Relaxed structures from a DFT study of Mn on W's site beside an adatom of H in free-standing monolayer 2H-WS2

They can include metastable forms and reference structures, such as a clean host or a free molecule. Learned potentials proposed many of the starting structures, and made any amorphous part.

A slab (HMnS72W35, charge +1, net moment 1 μB), relaxed in r2SCAN+rVV10:
109
Lattice="19.0199 0 0 -9.5099 16.4717 0 0 0 19" pbc="T T F"
S 0.013 1.841 7.333
S 3.186 1.838 7.322
S 6.354 1.833 7.335
S 1.59 4.598 7.326
S 4.765 4.585 7.335
S 7.934 4.579 7.348
S -0.003 7.323 7.345
S 3.174 7.328 7.345
S -3.168 12.806 7.345
S -4.732 15.548 7.326
S -7.908 15.561 7.333
S -1.576 15.555 7.345
S 9.519 1.831 7.353
S 12.687 1.826 7.377
S 15.847 1.789 7.406
S -1.589 4.567 7.355
S 11.099 4.574 7.36
S 14.264 4.563 7.368
S -3.175 7.314 7.356
S 6.346 7.327 7.353
S 9.511 7.324 7.36
S 12.677 7.318 7.36
S -4.762 10.063 7.356
S -1.587 10.064 7.35
S 1.587 10.068 7.354
S 4.758 10.071 7.365
S 7.926 10.072 7.377
S 11.085 10.07 7.368
S -6.349 12.81 7.355
S 0.004 12.81 7.354
S 3.177 12.815 7.378
S 6.343 12.821 7.409
S 9.474 12.828 7.406
S 1.591 15.556 7.365
S 4.766 15.553 7.408
S 7.992 15.595 7.592
Mn 0.194 0.111 8.801
W 6.345 0.002 8.901
W 9.507 0.001 8.917
W 12.667 -0.001 8.947
W -1.581 2.746 8.928
W 4.764 2.75 8.892
W 7.928 2.747 8.909
W 11.093 2.746 8.928
W 14.265 2.745 8.947
W 1.596 2.769 8.88
W 0.006 5.491 8.906
W 3.176 5.492 8.901
W 6.344 5.491 8.909
W 9.512 5.491 8.919
W 12.68 5.489 8.926
W 15.849 5.486 8.923
W -1.586 8.233 8.913
W 1.584 8.233 8.91
W 4.756 8.231 8.917
W 7.925 8.232 8.927
W 11.095 8.235 8.926
W 14.263 8.234 8.92
W -3.172 10.979 8.913
W -0.003 10.978 8.915
W 3.165 10.975 8.929
W 6.334 10.968 8.946
W 9.511 10.98 8.947
W 12.677 10.981 8.923
W -7.921 13.728 8.928
W -4.751 13.729 8.906
W -1.586 13.725 8.911
W 1.578 13.724 8.929
W -6.313 16.467 8.88
W 4.744 13.719 8.966
W 7.895 13.684 9.021
W 6.289 16.466 9.021
S 0.023 1.779 10.401
S 3.174 1.831 10.443
S -7.956 15.6 10.401
S 6.338 1.832 10.464
S 9.501 1.831 10.482
S 12.666 1.838 10.504
S 15.855 1.855 10.525
S -1.571 4.58 10.481
S 1.592 4.575 10.464
S 4.757 4.572 10.464
S 7.923 4.573 10.476
S 11.092 4.578 10.488
S 14.265 4.585 10.496
S -3.167 7.32 10.482
S 0.001 7.318 10.473
S 3.167 7.312 10.473
S 6.337 7.311 10.482
S 9.511 7.315 10.488
S 12.682 7.321 10.488
S 4.74 10.044 10.494
S 7.926 10.049 10.504
S -4.753 10.067 10.482
S -1.588 10.063 10.477
S 1.575 10.056 10.481
S 11.105 10.059 10.496
S -6.328 12.82 10.481
S -3.172 12.812 10.473
S -0.013 12.806 10.482
S 3.143 12.795 10.504
S 6.297 12.758 10.542
S 9.534 12.802 10.526
S 4.688 15.545 10.542
S -4.751 15.561 10.465
S -1.592 15.557 10.473
S 1.56 15.553 10.494
S 7.823 15.497 10.699
H 7.01 15.027 11.678

A slab (HMnS72W35, charge +1, net moment 1 μB), relaxed in r2SCAN+rVV10:
109
Lattice="19.0199 0 0 -9.5099 16.4717 0 0 0 19" pbc="T T F"
S 0.012 1.839 7.732
S 3.186 1.839 7.715
S 6.355 1.833 7.728
S 9.521 1.831 7.746
S 1.59 4.597 7.72
S 4.766 4.585 7.728
S 7.935 4.58 7.74
S -3.175 7.314 7.749
S -0.003 7.323 7.738
S 3.174 7.329 7.737
S 6.348 7.328 7.746
S -4.762 10.064 7.749
S -1.587 10.064 7.743
S 1.588 10.07 7.748
S -3.169 12.806 7.739
S 0.005 12.811 7.748
S -4.733 15.549 7.72
S -7.91 15.562 7.733
S -1.575 15.555 7.738
S 12.69 1.826 7.775
S 15.849 1.779 7.811
S -1.591 4.565 7.75
S 11.101 4.574 7.754
S 14.266 4.56 7.764
S 9.512 7.325 7.754
S 12.677 7.318 7.754
S 4.759 10.073 7.761
S 7.927 10.076 7.775
S 11.082 10.073 7.764
S -6.351 12.81 7.751
S 3.182 12.817 7.78
S 6.346 12.828 7.819
S 9.466 12.835 7.811
S 1.594 15.555 7.761
S 4.774 15.552 7.819
S 7.99 15.593 8.013
Mn 0.194 0.111 9.198
W 6.346 0.003 9.293
W 9.507 0.002 9.311
W 12.665 0 9.345
W -1.583 2.749 9.327
W 7.929 2.747 9.301
W 11.094 2.746 9.322
W 14.267 2.743 9.347
W 1.598 2.77 9.275
W 4.765 2.75 9.285
W 0.005 5.491 9.299
W 3.177 5.493 9.293
W 6.345 5.492 9.301
W 9.513 5.491 9.312
W 12.681 5.489 9.32
W 15.849 5.487 9.317
W -1.587 8.233 9.306
W 1.584 8.234 9.303
W 4.756 8.231 9.31
W 7.926 8.233 9.322
W 11.095 8.236 9.32
W 14.264 8.234 9.314
W -3.172 10.98 9.306
W -0.003 10.978 9.309
W 3.165 10.974 9.326
W 6.333 10.967 9.345
W 9.51 10.982 9.347
W 12.677 10.981 9.317
W -7.921 13.725 9.327
W -4.751 13.729 9.3
W -1.587 13.726 9.304
W 1.577 13.724 9.326
W -6.311 16.47 9.275
W 4.744 13.719 9.376
W 7.898 13.685 9.441
W 6.292 16.468 9.441
S 0.02 1.794 10.801
S 3.177 1.834 10.838
S -7.946 15.591 10.801
S 6.34 1.833 10.857
S 9.501 1.832 10.875
S 12.665 1.84 10.902
S 15.856 1.858 10.933
S -1.571 4.585 10.876
S 1.593 4.577 10.857
S 4.758 4.573 10.857
S 7.924 4.574 10.868
S 11.092 4.579 10.882
S 14.265 4.587 10.892
S -3.167 7.322 10.875
S 0.001 7.318 10.866
S 3.168 7.313 10.865
S 6.338 7.311 10.875
S 9.512 7.315 10.881
S 12.682 7.321 10.881
S 4.739 10.041 10.89
S 7.926 10.046 10.901
S -4.752 10.066 10.875
S -1.589 10.063 10.87
S 1.574 10.055 10.876
S 11.106 10.059 10.892
S -6.324 12.817 10.876
S -3.171 12.812 10.866
S -0.015 12.806 10.876
S 3.138 12.792 10.905
S 9.538 12.801 10.933
S -4.749 15.562 10.858
S -1.592 15.557 10.866
S 1.556 15.554 10.89
S 6.289 12.74 10.952
S 4.669 15.546 10.952
S 7.611 15.375 11.255
H 8.783 16.049 11.285

A slab (HMnS72W35, charge +1, net moment 3 μB), relaxed in r2SCAN+rVV10:
109
Lattice="19.0199 0 0 -9.5099 16.4717 0 0 0 19" pbc="T T F"
S 3.193 1.84 7.327
S 6.361 1.834 7.347
S 1.588 4.589 7.34
S -7.817 15.516 7.285
S -4.693 15.539 7.33
S -0.002 1.828 7.356
S 9.515 1.833 7.37
S 12.669 1.828 7.398
S 15.822 1.805 7.429
S -1.597 4.58 7.357
S 4.764 4.587 7.351
S 7.93 4.585 7.364
S 11.092 4.579 7.378
S 14.251 4.571 7.385
S -3.176 7.315 7.372
S -0.001 7.319 7.364
S 3.173 7.326 7.363
S 6.344 7.331 7.371
S 9.506 7.33 7.377
S 12.673 7.324 7.375
S -4.755 10.058 7.369
S -1.581 10.058 7.367
S 1.59 10.065 7.374
S 4.757 10.073 7.387
S 7.922 10.08 7.396
S 11.083 10.074 7.38
S -6.328 12.793 7.363
S -3.152 12.796 7.357
S 0.011 12.805 7.373
S 3.178 12.814 7.404
S 6.34 12.829 7.435
S 9.469 12.838 7.416
S -1.562 15.55 7.359
S 1.588 15.553 7.388
S 4.748 15.554 7.431
S 8.004 15.635 7.68
Mn 0.365 0.054 8.778
W 6.363 0.001 8.912
W 9.507 0.002 8.937
W 4.767 2.747 8.903
W 1.592 2.757 8.888
W 7.926 2.751 8.925
W 11.083 2.751 8.947
W 17.398 2.779 8.934
W 0.002 5.48 8.92
W 3.172 5.489 8.917
W 6.342 5.494 8.925
W 9.506 5.497 8.937
W 12.671 5.499 8.943
W 15.844 5.488 8.938
W -1.586 8.23 8.93
W 1.585 8.229 8.93
W 4.754 8.231 8.937
W 7.923 8.238 8.945
W 11.091 8.241 8.941
W 14.262 8.234 8.936
W -6.336 10.974 8.935
W -3.165 10.974 8.928
W 0 10.973 8.935
W -7.901 13.722 8.925
W -4.732 13.721 8.913
W -1.579 13.721 8.927
W -6.276 16.458 8.877
W 12.653 0.002 8.972
W 14.243 2.753 8.967
W 3.165 10.973 8.952
W 6.331 10.972 8.968
W 9.512 10.989 8.96
W 1.577 13.722 8.952
W 4.74 13.723 8.995
W 7.893 13.693 9.043
W 15.743 0.01 9.057
S -0.007 1.736 10.38
S 3.178 1.822 10.447
S -7.888 15.578 10.417
S 6.34 1.832 10.478
S 9.493 1.835 10.501
S 12.648 1.845 10.528
S 15.829 1.88 10.545
S -1.576 4.584 10.502
S 1.587 4.556 10.476
S 4.754 4.568 10.478
S 7.919 4.578 10.493
S 11.084 4.586 10.506
S 14.252 4.597 10.513
S -3.17 7.32 10.498
S 0.001 7.309 10.488
S 3.166 7.307 10.492
S 6.336 7.313 10.5
S 9.508 7.322 10.505
S 12.677 7.329 10.505
S 1.575 10.05 10.503
S 4.741 10.043 10.516
S -4.749 10.065 10.498
S -1.586 10.057 10.495
S 7.929 10.056 10.521
S 11.104 10.066 10.51
S -6.315 12.814 10.485
S -3.163 12.806 10.488
S -0.012 12.801 10.503
S 3.14 12.791 10.529
S 9.543 12.816 10.534
S -4.727 15.555 10.472
S -1.587 15.553 10.491
S 1.55 15.552 10.518
S 6.299 12.761 10.566
S 4.659 15.544 10.583
S 7.812 15.52 10.701
H 7.049 15.049 11.715

A slab (HMnS72W35, charge +1, net moment 3 μB), relaxed in r2SCAN+rVV10:
109
Lattice="19.0199 0 0 -9.5099 16.4717 0 0 0 19" pbc="T T F"
S 3.195 1.841 7.741
S -7.819 15.517 7.706
S -4.694 15.54 7.745
S -0.004 1.826 7.776
S 6.362 1.835 7.76
S 9.518 1.833 7.785
S 12.674 1.827 7.818
S -1.599 4.576 7.776
S 1.589 4.588 7.755
S 4.766 4.589 7.764
S 7.933 4.586 7.777
S 11.094 4.579 7.794
S 14.253 4.567 7.806
S -3.177 7.314 7.788
S -0.002 7.317 7.779
S 3.174 7.328 7.777
S 6.346 7.334 7.786
S 9.508 7.332 7.793
S 12.673 7.324 7.793
S -4.756 10.058 7.785
S -1.581 10.058 7.782
S 1.591 10.066 7.79
S 4.759 10.076 7.805
S 7.924 10.085 7.818
S 11.081 10.078 7.801
S -6.331 12.793 7.782
S -3.154 12.796 7.772
S 0.012 12.804 7.788
S 3.183 12.817 7.829
S 9.461 12.847 7.847
S -1.562 15.55 7.772
S 1.591 15.552 7.805
S 15.824 1.793 7.86
S 6.345 12.839 7.871
S 4.756 15.552 7.865
S 8.003 15.635 8.126
Mn 0.366 0.055 9.192
W 6.363 0.001 9.326
W 4.769 2.748 9.316
W 1.596 2.756 9.303
W 7.928 2.752 9.338
W 0.002 5.479 9.336
W 3.173 5.489 9.33
W 6.343 5.495 9.339
W -1.586 8.229 9.345
W 1.586 8.229 9.344
W -3.166 10.974 9.344
W -7.901 13.722 9.347
W -4.732 13.722 9.329
W -1.579 13.721 9.341
W -6.275 16.461 9.293
W 9.506 0.002 9.351
W 12.651 0.002 9.393
W 11.084 2.751 9.364
W 14.246 2.751 9.391
W 17.397 2.779 9.356
W 9.508 5.498 9.352
W 12.672 5.499 9.361
W 15.845 5.487 9.357
W 4.754 8.232 9.352
W 7.924 8.24 9.362
W 11.092 8.242 9.359
W 14.263 8.234 9.353
W -6.336 10.975 9.353
W -0.001 10.973 9.35
W 3.164 10.972 9.371
W 6.331 10.972 9.391
W 9.512 10.993 9.385
W 1.575 13.721 9.371
W 4.739 13.723 9.428
W 15.744 0.007 9.503
W 7.896 13.698 9.491
S -0.004 1.75 10.805
S -7.881 15.575 10.837
S 3.183 1.824 10.862
S 6.341 1.833 10.891
S 9.493 1.835 10.915
S 12.646 1.845 10.948
S -1.574 4.588 10.922
S 1.591 4.557 10.89
S 4.757 4.569 10.891
S 7.92 4.578 10.907
S 11.084 4.586 10.922
S 14.253 4.598 10.933
S -3.169 7.321 10.915
S 0.002 7.308 10.903
S 3.166 7.306 10.905
S 6.337 7.313 10.915
S 9.509 7.321 10.921
S 12.677 7.329 10.922
S 1.573 10.048 10.919
S 4.739 10.039 10.935
S -4.748 10.064 10.914
S -1.586 10.057 10.91
S 7.93 10.055 10.942
S 11.106 10.066 10.93
S -6.312 12.813 10.904
S -3.163 12.806 10.903
S -0.015 12.8 10.919
S -4.725 15.556 10.888
S -1.587 15.554 10.905
S 1.545 15.552 10.936
S 15.832 1.881 10.977
S 6.291 12.745 11.001
S 3.133 12.787 10.952
S 9.547 12.817 10.966
S 4.637 15.544 11.017
H 8.747 16.109 11.246
S 7.598 15.398 11.294

A slab (HMnS72W35, charge +1, net moment 1 μB), relaxed in HSE06:
109
Lattice="18.9535 0 0 -9.4768 16.4142 0 0 0 19" pbc="T T F"
S 3.177 1.834 7.722
S 6.335 1.828 7.734
S 0.012 1.861 7.728
S 1.587 4.593 7.724
S 4.751 4.572 7.734
S 7.908 4.565 7.747
S -0.002 7.303 7.745
S 3.164 7.308 7.744
S -3.153 12.761 7.745
S -7.859 15.493 7.728
S -4.705 15.492 7.724
S -1.566 15.5 7.744
S 9.489 1.826 7.753
S 12.644 1.82 7.781
S 15.791 1.777 7.818
S 14.215 4.547 7.77
S -1.587 4.561 7.753
S 11.062 4.559 7.76
S -3.163 7.293 7.755
S 6.326 7.304 7.753
S 9.479 7.3 7.76
S 12.634 7.294 7.76
S -4.743 10.028 7.755
S -1.579 10.031 7.75
S 1.583 10.037 7.756
S 4.74 10.038 7.769
S 7.898 10.04 7.781
S 11.045 10.036 7.77
S -6.32 12.759 7.753
S 0.007 12.766 7.756
S 3.17 12.772 7.789
S 6.318 12.779 7.825
S 9.435 12.786 7.819
S 1.587 15.5 7.769
S 4.749 15.496 7.825
S 7.941 15.527 8.01
Mn 0.216 0.124 9.197
W 6.329 0.003 9.295
W 9.475 0.002 9.313
W 12.618 0 9.348
W 4.751 2.743 9.286
W 7.903 2.739 9.303
W 11.055 2.738 9.324
W 14.214 2.737 9.348
W -1.583 2.756 9.325
W 1.597 2.776 9.274
W -3.161 5.473 9.319
W 0.005 5.478 9.301
W 3.167 5.479 9.295
W 6.324 5.474 9.303
W 9.48 5.473 9.314
W 12.636 5.472 9.322
W -4.739 8.206 9.316
W -1.581 8.208 9.309
W 1.58 8.208 9.307
W 4.74 8.204 9.314
W 7.899 8.204 9.324
W 11.058 8.207 9.322
W -6.317 10.94 9.319
W -3.159 10.941 9.309
W -0.002 10.941 9.313
W 3.153 10.936 9.33
W 6.309 10.927 9.348
W 9.478 10.941 9.348
W -7.881 13.664 9.325
W -4.73 13.68 9.301
W -1.578 13.678 9.307
W 1.571 13.676 9.33
W -6.274 16.409 9.274
W 7.862 13.628 9.441
W 4.725 13.67 9.38
W 6.257 16.409 9.441
S 0.021 1.809 10.806
S 3.167 1.828 10.829
S -7.899 15.528 10.806
S 6.319 1.828 10.854
S 9.468 1.827 10.873
S 12.619 1.835 10.899
S 15.799 1.858 10.925
S -1.567 4.578 10.875
S 1.59 4.57 10.856
S 4.743 4.558 10.854
S 7.897 4.559 10.865
S 11.053 4.564 10.879
S 14.214 4.574 10.889
S -3.156 7.299 10.873
S 0.002 7.296 10.864
S 3.158 7.29 10.864
S 6.316 7.286 10.873
S 9.479 7.29 10.879
S 12.638 7.296 10.879
S -4.733 10.031 10.873
S -1.582 10.029 10.869
S 1.568 10.021 10.876
S 4.722 10.005 10.89
S 7.899 10.01 10.899
S 11.069 10.022 10.889
S 3.126 12.747 10.906
S -6.295 12.768 10.875
S -3.157 12.767 10.864
S -0.014 12.761 10.876
S 9.508 12.753 10.925
S -4.724 15.506 10.856
S -1.584 15.503 10.864
S 1.549 15.5 10.89
S 6.264 12.692 10.953
S 4.647 15.492 10.953
S 7.578 15.318 11.237
H 8.747 15.993 11.278

A slab (HMnS72W35, charge +1, net moment 3 μB), relaxed in HSE06:
109
Lattice="18.9535 0 0 -9.4768 16.4142 0 0 0 19" pbc="T T F"
S 3.182 1.834 7.333
S 1.585 4.588 7.34
S -7.779 15.454 7.292
S -4.671 15.483 7.332
S -0.003 1.849 7.354
S 6.339 1.829 7.351
S 9.483 1.827 7.374
S 12.625 1.821 7.4
S 15.767 1.8 7.431
S -1.593 4.576 7.358
S 4.749 4.573 7.354
S 7.903 4.568 7.367
S 11.053 4.563 7.381
S 14.202 4.557 7.387
S -3.165 7.294 7.374
S -0.001 7.3 7.366
S 3.163 7.305 7.366
S 6.322 7.306 7.374
S 9.474 7.303 7.379
S 12.629 7.298 7.378
S -4.736 10.023 7.371
S -1.575 10.025 7.37
S 1.584 10.033 7.377
S 4.739 10.037 7.39
S 7.893 10.042 7.398
S 11.046 10.036 7.383
S -6.298 12.743 7.362
S -3.139 12.752 7.36
S 0.011 12.761 7.376
S 3.165 12.769 7.406
S 6.311 12.776 7.434
S 9.439 12.789 7.419
S -1.555 15.496 7.363
S 1.581 15.499 7.391
S 4.724 15.498 7.431
S 7.953 15.563 7.664
Mn 0.36 0.079 8.786
W 6.342 0.001 8.912
W 9.474 0.002 8.936
W 4.751 2.74 8.901
W 7.899 2.741 8.924
W 11.045 2.742 8.945
W 1.59 2.768 8.885
W 17.338 2.782 8.93
W 0.002 5.47 8.918
W 3.163 5.475 8.915
W 6.32 5.476 8.924
W 9.474 5.477 8.935
W 12.627 5.48 8.941
W 15.789 5.475 8.936
W -1.581 8.204 8.929
W 1.58 8.205 8.928
W 4.737 8.204 8.936
W 7.896 8.209 8.943
W 11.054 8.211 8.939
W 14.213 8.206 8.934
W -6.312 10.934 8.933
W -3.153 10.936 8.927
W 0 10.937 8.934
W -7.863 13.658 8.923
W -4.713 13.672 8.913
W -1.572 13.673 8.927
W -6.242 16.397 8.877
W 12.606 0.001 8.971
W 14.193 2.746 8.964
W 3.153 10.935 8.951
W 6.307 10.931 8.967
W 9.478 10.946 8.957
W 7.857 13.635 9.035
W 1.571 13.675 8.951
W 4.721 13.673 8.992
W 15.683 0.005 9.05
S -0.003 1.757 10.38
S 3.165 1.817 10.438
S -7.849 15.513 10.418
S 6.317 1.827 10.472
S 9.461 1.829 10.495
S 12.604 1.839 10.521
S 15.776 1.875 10.533
S -1.571 4.578 10.496
S 1.584 4.554 10.472
S 4.739 4.554 10.472
S 7.892 4.562 10.487
S 11.046 4.57 10.5
S 14.203 4.583 10.506
S -3.159 7.299 10.493
S 0.001 7.289 10.483
S 3.156 7.285 10.487
S 6.315 7.288 10.494
S 9.476 7.296 10.498
S 12.633 7.303 10.498
S -4.731 10.029 10.492
S -1.58 10.024 10.49
S 1.569 10.017 10.498
S 4.723 10.008 10.511
S 7.901 10.019 10.514
S 11.066 10.029 10.503
S 3.128 12.746 10.524
S -6.287 12.763 10.482
S -3.15 12.761 10.483
S -0.012 12.757 10.498
S 9.511 12.766 10.522
S -4.705 15.498 10.47
S -1.58 15.499 10.486
S 1.544 15.498 10.513
S 6.274 12.714 10.56
S 4.641 15.488 10.576
S 7.78 15.46 10.676
H 7.037 15.001 11.708

A slab (HMnS72W35, charge +1, net moment 3 μB), relaxed in HSE06:
109
Lattice="18.9535 0 0 -9.4768 16.4142 0 0 0 19" pbc="T T F"
S -7.779 15.454 7.719
S -0.004 1.848 7.782
S 3.184 1.835 7.757
S 6.341 1.83 7.774
S 9.486 1.828 7.798
S 12.63 1.822 7.829
S -1.594 4.574 7.786
S 1.586 4.587 7.765
S 4.751 4.575 7.777
S 7.906 4.57 7.791
S 11.056 4.564 7.807
S 14.204 4.555 7.817
S -3.165 7.294 7.8
S 0 7.299 7.792
S 3.165 7.307 7.79
S 6.325 7.309 7.798
S 9.476 7.306 7.805
S 12.63 7.299 7.805
S -4.736 10.023 7.798
S -1.574 10.026 7.795
S 1.586 10.034 7.803
S 4.741 10.041 7.817
S 7.896 10.047 7.828
S 11.045 10.04 7.813
S -6.3 12.744 7.791
S -3.139 12.752 7.786
S 0.013 12.762 7.802
S 3.17 12.772 7.84
S -4.671 15.484 7.757
S -1.554 15.497 7.786
S 1.584 15.499 7.817
S 15.77 1.79 7.871
S 6.317 12.787 7.878
S 9.432 12.798 7.859
S 4.734 15.497 7.874
S 7.952 15.563 8.113
Mn 0.359 0.075 9.204
W 6.344 0.002 9.335
W 4.754 2.741 9.325
W 7.902 2.743 9.347
W 1.594 2.767 9.31
W 0.003 5.469 9.344
W 3.164 5.476 9.339
W 6.322 5.477 9.347
W -4.713 13.673 9.339
W -6.241 16.4 9.302
W 9.475 0.003 9.36
W 12.606 0.003 9.4
W 11.047 2.743 9.371
W 14.196 2.745 9.397
W 17.337 2.784 9.361
W 9.475 5.479 9.36
W 12.629 5.481 9.368
W 15.79 5.475 9.364
W -4.74 8.207 9.361
W -1.58 8.205 9.355
W 1.581 8.205 9.353
W 4.739 8.205 9.361
W 7.898 8.211 9.37
W 11.055 8.213 9.366
W -6.311 10.935 9.361
W -3.152 10.936 9.353
W 0.001 10.937 9.36
W 3.153 10.935 9.379
W 6.309 10.932 9.397
W 9.479 10.95 9.39
W -7.862 13.659 9.354
W -1.571 13.674 9.351
W 1.571 13.675 9.379
W 4.722 13.674 9.433
W 15.687 0.005 9.504
W 7.861 13.642 9.491
S -0.001 1.767 10.812
S -7.842 15.511 10.846
S 3.17 1.82 10.863
S 6.32 1.828 10.895
S 9.462 1.83 10.919
S -1.57 4.582 10.925
S 1.587 4.555 10.896
S 4.741 4.556 10.895
S 7.893 4.563 10.911
S 11.046 4.571 10.925
S 14.204 4.585 10.935
S -3.158 7.3 10.919
S 0.003 7.289 10.908
S 3.157 7.285 10.91
S 6.316 7.288 10.919
S 9.477 7.296 10.924
S 12.634 7.304 10.925
S -4.729 10.029 10.919
S -1.579 10.024 10.916
S 1.569 10.016 10.924
S 4.723 10.005 10.938
S 7.902 10.018 10.944
S 11.069 10.029 10.932
S -6.283 12.763 10.911
S -3.149 12.762 10.908
S -0.013 12.757 10.924
S -4.702 15.5 10.894
S -1.579 15.501 10.91
S 1.541 15.5 10.94
S 12.603 1.84 10.95
S 15.779 1.878 10.973
S 3.123 12.744 10.956
S 6.267 12.698 11.003
S 9.516 12.767 10.963
S 4.621 15.49 11.017
S 7.567 15.338 11.281
H 8.719 16.04 11.262

A slab (HMnS72W35, net moment 2 μB), relaxed in HSE06:
109
Lattice="18.9535 0 0 -9.4768 16.4142 0 0 0 19" pbc="T T F"
S 7.818 15.435 7.327
S 6.324 1.834 7.41
S 9.482 1.827 7.399
S 12.646 1.829 7.4
S 15.832 1.84 7.428
S 3.17 1.866 7.433
S -1.564 4.555 7.441
S 1.585 4.551 7.444
S 4.743 4.569 7.419
S 7.902 4.56 7.401
S 11.065 4.558 7.399
S 14.229 4.556 7.412
S -3.151 7.289 7.407
S 0.003 7.285 7.421
S 3.155 7.29 7.407
S 6.317 7.289 7.395
S 9.482 7.288 7.388
S 12.645 7.288 7.392
S -4.73 10.024 7.386
S -1.579 10.025 7.396
S 1.57 10.022 7.396
S 4.721 10.013 7.383
S 7.892 10.016 7.371
S 11.062 10.021 7.372
S 6.269 12.724 7.351
S -6.294 12.756 7.36
S -3.155 12.769 7.387
S -0.008 12.764 7.39
S 3.136 12.755 7.38
S 9.477 12.757 7.358
S -7.889 15.504 7.376
S -4.742 15.521 7.393
S -1.583 15.508 7.394
S 1.57 15.503 7.39
S 4.713 15.496 7.379
S 0.018 1.733 7.632
Mn 9.407 16.103 8.827
W 7.901 8.206 8.943
W 11.061 8.206 8.941
W -6.317 10.943 8.932
W -3.159 10.945 8.947
W 3.151 10.938 8.946
W 6.307 10.925 8.931
W 9.475 10.936 8.919
W 7.839 13.634 8.897
W -7.865 13.665 8.908
W -4.742 13.679 8.939
W -1.581 13.682 8.949
W 1.571 13.676 8.946
W 4.72 13.66 8.93
W 3.151 16.411 8.949
W 6.287 16.396 8.94
W 6.32 0 8.958
W 9.475 0 8.953
W 3.186 0.053 8.962
W 7.91 2.74 8.961
W 11.064 2.735 8.957
W 14.222 2.731 8.97
W -1.581 2.775 9.03
W 4.76 2.75 8.984
W -3.159 5.479 8.979
W 0.007 5.48 9
W 3.168 5.49 8.984
W 6.33 5.478 8.965
W 9.484 5.472 8.954
W 12.641 5.472 8.96
W -4.738 8.208 8.953
W -1.579 8.212 8.967
W 1.581 8.211 8.968
W 4.739 8.206 8.955
W -0.005 10.943 8.953
W 1.655 2.777 9.051
S -7.96 15.521 10.42
S 7.888 15.462 10.433
S 6.345 1.821 10.525
S 9.487 1.822 10.516
S 12.634 1.815 10.517
S 15.787 1.793 10.53
S 4.763 4.58 10.537
S 7.912 4.564 10.519
S 11.06 4.56 10.515
S 14.209 4.559 10.528
S -3.166 7.312 10.524
S 0.001 7.319 10.537
S 3.17 7.318 10.529
S 6.33 7.307 10.513
S 9.483 7.301 10.504
S 12.634 7.302 10.51
S -4.745 10.039 10.501
S -1.585 10.042 10.515
S 1.577 10.041 10.516
S 4.736 10.032 10.504
S 7.902 10.035 10.489
S 11.051 10.038 10.488
S 6.297 12.744 10.489
S -6.321 12.767 10.493
S -3.165 12.771 10.502
S -0.005 12.769 10.508
S 3.15 12.762 10.501
S 9.47 12.774 10.453
S -4.743 15.497 10.512
S -1.579 15.5 10.513
S 1.575 15.497 10.509
S 4.723 15.478 10.499
S 3.223 1.824 10.565
S -1.594 4.605 10.564
S 1.612 4.617 10.574
S 0.031 1.914 10.68
H 0.005 2.831 11.673

A slab (HMnS72W35, net moment 2 μB), relaxed in HSE06:
109
Lattice="18.9535 0 0 -9.4768 16.4142 0 0 0 19" pbc="T T F"
S 6.272 12.726 7.749
S 7.822 15.439 7.738
S 6.323 1.831 7.807
S 9.484 1.825 7.794
S 12.651 1.827 7.801
S 15.841 1.841 7.841
S 3.161 1.868 7.842
S 4.742 4.565 7.813
S 7.904 4.558 7.793
S 11.068 4.555 7.794
S 14.231 4.551 7.814
S -3.15 7.286 7.804
S 0.001 7.277 7.822
S 3.152 7.288 7.798
S 6.318 7.288 7.784
S 9.484 7.287 7.781
S 12.646 7.286 7.788
S -4.732 10.025 7.783
S -1.581 10.024 7.792
S 1.568 10.021 7.788
S 4.722 10.014 7.774
S 7.894 10.016 7.765
S 11.063 10.021 7.771
S -6.298 12.759 7.764
S -3.159 12.771 7.786
S -0.009 12.764 7.785
S 3.137 12.757 7.774
S 9.479 12.757 7.76
S -7.894 15.508 7.786
S -4.746 15.523 7.796
S -1.584 15.508 7.791
S 1.571 15.503 7.787
S 4.715 15.497 7.781
S -1.56 4.545 7.854
S 1.579 4.54 7.852
S 0.016 1.737 8.052
Mn 9.405 16.116 9.231
W 9.475 -0.001 9.35
W 9.485 5.47 9.347
W -4.738 8.208 9.349
W 4.739 8.205 9.344
W 7.901 8.205 9.334
W 11.061 8.204 9.337
W -6.317 10.942 9.332
W -3.16 10.945 9.344
W -0.005 10.943 9.347
W 3.15 10.937 9.337
W 6.306 10.924 9.324
W 9.475 10.934 9.318
W 7.841 13.631 9.3
W -7.869 13.664 9.315
W -4.743 13.681 9.342
W -1.582 13.681 9.346
W 1.571 13.675 9.341
W 4.72 13.659 9.329
W 3.15 16.41 9.349
W 6.285 16.395 9.347
W 6.32 -0.001 9.358
W 3.187 0.054 9.37
W 4.762 2.75 9.382
W 7.911 2.739 9.355
W 11.065 2.733 9.354
W 14.224 2.729 9.376
W -3.159 5.479 9.38
W 0.009 5.477 9.408
W 3.169 5.49 9.378
W 6.331 5.477 9.355
W 12.641 5.47 9.357
W -1.58 8.212 9.364
W 1.582 8.211 9.361
W -1.581 2.771 9.454
W 1.657 2.775 9.473
S -7.95 15.521 10.834
S 7.874 15.455 10.841
S 6.348 1.822 10.922
S 9.486 1.821 10.911
S 12.632 1.813 10.917
S 15.785 1.792 10.943
S 4.766 4.583 10.93
S 7.912 4.565 10.911
S 11.059 4.56 10.91
S 14.207 4.56 10.929
S -3.167 7.315 10.922
S 0.003 7.323 10.935
S 3.172 7.32 10.921
S 6.329 7.306 10.903
S 9.482 7.3 10.897
S 12.633 7.301 10.906
S -4.744 10.037 10.899
S -1.584 10.042 10.911
S 1.577 10.04 10.908
S 4.735 10.029 10.895
S 7.899 10.031 10.884
S 11.051 10.034 10.887
S 6.295 12.738 10.887
S -6.32 12.765 10.895
S -3.164 12.77 10.901
S -0.005 12.767 10.903
S 3.149 12.758 10.896
S 9.469 12.767 10.857
S -4.739 15.497 10.916
S -1.578 15.499 10.911
S 1.573 15.494 10.906
S 4.717 15.474 10.901
S 3.232 1.829 10.974
S -1.602 4.619 10.975
S 1.625 4.634 10.984
S 0.036 2.149 11.24
H 0.011 0.797 11.262
